Relaxed point defects in CdTe (P63mc)

Each is one defect in a periodic cell, named by the atoms that it adds and removes. Nearby atoms may have rearranged, and its site needn't be the most stable one. Unless it was free, the lattice is the bulk crystal's, which may come from another functional.

One interstitial Ga atom (Cd32GaTe32, net moment 0.6 μB), relaxed in r2SCAN+rVV10 with the lattice free:
65
Lattice="4.6214 8.0045 0 4.6214 -8.0045 0 0 0 -30.2412" pbc="T T T"
Te 4.623 -5.311 -27.457
Te 2.335 -1.347 -27.457
Te 6.912 -1.347 -27.457
Te 4.623 2.668 -27.516
Cd 4.623 -2.668 -26.495
Cd 2.348 1.354 -26.547
Cd 6.899 1.354 -26.547
Cd 4.623 5.295 -26.547
Ga 0.002 0 -25.143
Te 4.623 -2.668 -23.661
Te 2.356 1.359 -23.651
Te 6.891 1.359 -23.651
Te 4.623 5.286 -23.651
Cd 4.623 -5.331 -22.705
Cd 2.317 -1.337 -22.705
Cd 6.929 -1.337 -22.705
Cd 4.623 2.668 -22.514
Te 4.623 -5.339 -19.879
Te 2.31 -1.333 -19.879
Te 6.936 -1.333 -19.879
Te 4.623 2.668 -19.717
Cd 4.623 -2.668 -18.922
Cd 2.283 1.317 -18.884
Cd 6.963 1.317 -18.884
Cd 4.623 5.37 -18.884
Te 4.623 -2.668 -16.094
Te 2.301 1.327 -16.063
Te 6.945 1.327 -16.063
Te 4.623 5.349 -16.063
Cd 4.623 2.668 -15.158
Cd 4.623 -5.327 -15.12
Cd 2.321 -1.339 -15.12
Cd 6.926 -1.339 -15.12
Te 4.623 -5.334 -12.296
Te 2.315 -1.336 -12.296
Te 6.931 -1.336 -12.296
Te 4.623 2.668 -12.324
Cd 4.623 -2.668 -11.352
Cd 2.318 1.337 -11.369
Cd 6.928 1.337 -11.369
Cd 4.623 5.33 -11.369
Te 4.623 -2.668 -8.526
Te 2.316 1.336 -8.539
Te 6.931 1.336 -8.539
Te 4.623 5.333 -8.539
Cd 4.623 -5.341 -7.604
Cd 2.309 -1.332 -7.604
Cd 6.938 -1.332 -7.604
Cd 4.623 2.668 -7.591
Te 4.623 -5.339 -4.772
Te 2.311 -1.333 -4.772
Te 6.936 -1.333 -4.772
Te 4.623 2.668 -4.759
Cd 4.623 -2.668 -3.848
Cd 2.309 1.332 -3.835
Cd 6.937 1.332 -3.835
Cd 4.623 5.34 -3.835
Te 4.623 -2.668 -1.012
Te 2.302 1.328 -0.999
Te 6.944 1.328 -0.999
Te 4.623 5.348 -0.999
Cd 4.623 -5.326 -0.061
Cd 2.322 -1.339 -0.061
Cd 6.925 -1.339 -0.061
Cd 4.623 2.668 -0.125
